Relaxed structures: I4/mmm In(101) on F-43m AlSb(111)B

7 cells of In(101) on 4 of AlSb(111)B, with [12-1] along [10-1]; the film is strained by −0.4% and −1.0% in the plane and +1.3% along its normal. The learned potential PET-MAD placed the film on the substrate, for up to three pairs of terminations. DFT then relaxed up to 6 Å on each side of the interface, with the rest of the substrate held and the rest of the film rigid, and the same atoms of each slab alone.

The strained slab of I4/mmm In(101) alone (In35), relaxed in r2SCAN+rVV10:
35
Lattice="8.7189 0 0 4.3594 7.5508 0 0 0 24" pbc="T T F"
In 1.763 0.31 6.642
In 7.368 1.389 6.642
In 4.254 2.467 6.642
In 9.859 3.546 6.642
In 6.745 4.625 6.642
In 3.631 5.703 6.642
In 9.236 6.782 6.642
In 0.028 0.004 9.322
In 5.633 1.083 9.322
In 2.519 2.161 9.322
In 8.124 3.24 9.322
In 5.01 4.319 9.322
In 10.615 5.397 9.322
In 7.501 6.476 9.322
In 3.801 0.754 11.981
In 9.406 1.833 11.981
In 6.293 2.912 11.981
In 3.179 3.99 11.981
In 8.784 5.069 11.981
In 5.67 6.148 11.981
In 11.275 7.226 11.981
In 1.92 0.405 14.649
In 7.525 1.483 14.649
In 4.411 2.562 14.649
In 10.016 3.641 14.649
In 6.902 4.719 14.649
In 3.788 5.798 14.649
In 9.393 6.877 14.649
In 0.043 0.062 17.374
In 5.648 1.141 17.374
In 2.534 2.22 17.374
In 8.139 3.299 17.374
In 5.025 4.377 17.374
In 10.63 5.456 17.374
In 7.516 6.535 17.374

The interface (Al28In35Sb28), relaxed in r2SCAN+rVV10:
91
Lattice="8.7189 0 0 4.3594 7.5508 0 0 0 51.2" pbc="T T F"
Sb 10.893 6.286 6.872
Al 10.906 4.044 8.567
Al 8.959 7.416 8.568
Al 12.836 7.406 8.557
Sb 2.177 1.254 9.092
Al 6.551 3.777 9.499
Sb 6.549 1.226 9.788
Sb 4.338 5.048 9.79
Sb 8.759 5.053 9.792
Al 2.179 1.258 12.057
Al 6.539 1.267 12.425
Al 4.367 5.029 12.427
Al 8.71 5.029 12.428
Sb 4.359 2.517 13.207
Sb 8.719 2.517 13.207
Sb 6.539 6.292 13.207
Sb 10.899 6.292 13.207
Al 4.359 2.517 15.877
Al 8.719 2.517 15.877
Al 6.539 6.292 15.877
Al 10.899 6.292 15.877
Sb 0 0 16.767
Sb 4.359 0 16.767
Sb 2.18 3.775 16.767
Sb 6.539 3.775 16.767
Al 0 0 19.436
Al 4.359 0 19.436
Al 2.18 3.775 19.436
Al 6.539 3.775 19.436
Sb 2.18 1.258 20.326
Sb 6.539 1.258 20.326
Sb 4.359 5.034 20.326
Sb 8.719 5.034 20.326
Al 2.18 1.258 22.996
Al 6.539 1.258 22.996
Al 4.359 5.034 22.996
Al 8.719 5.034 22.996
Sb 4.359 2.517 23.886
Sb 8.719 2.517 23.886
Sb 6.539 6.292 23.886
Sb 10.899 6.292 23.886
Al 4.334 2.531 26.548
Al 8.738 2.506 26.54
Al 6.548 6.311 26.549
Al 10.912 6.303 26.57
Sb 4.364 0.023 27.446
Sb 6.549 3.772 27.364
Sb 0.023 0.01 27.474
Sb 10.88 3.782 27.475
Al 6.597 3.77 30.007
Al 4.323 0.036 30.117
Al 0.103 0.031 30.168
Al 2.189 3.735 30.159
Sb 4.406 5.01 30.843
Sb 6.572 1.253 30.96
Sb 8.735 5.069 30.979
In 2.208 1.304 31.247
In 10.638 6.668 33.526
In 0.742 0.38 33.644
In 3.886 1.595 33.633
In 6.999 2.364 33.712
In 4.42 4.748 33.687
In 7.546 5.399 33.662
In 8.695 7.04 36.042
In 11.134 4.796 36.232
In 1.855 1.661 36.267
In 8.134 3.777 36.316
In 5.592 5.984 36.314
In 7.4 0.502 36.366
In 4.937 2.715 36.384
In 5.355 0.827 38.991
In 8.469 1.905 38.991
In 2.864 2.984 38.991
In 5.978 4.062 38.991
In 9.092 5.141 38.991
In 12.206 6.22 38.991
In 6.601 7.299 38.991
In 0.36 0.098 41.66
In 3.473 1.176 41.66
In 6.587 2.255 41.66
In 9.701 3.334 41.66
In 4.096 4.412 41.66
In 7.21 5.491 41.66
In 10.324 6.57 41.66
In 7.202 0.44 44.384
In 1.597 1.518 44.384
In 4.71 2.597 44.384
In 7.824 3.676 44.384
In 10.938 4.755 44.384
In 5.333 5.833 44.384
In 8.447 6.912 44.384
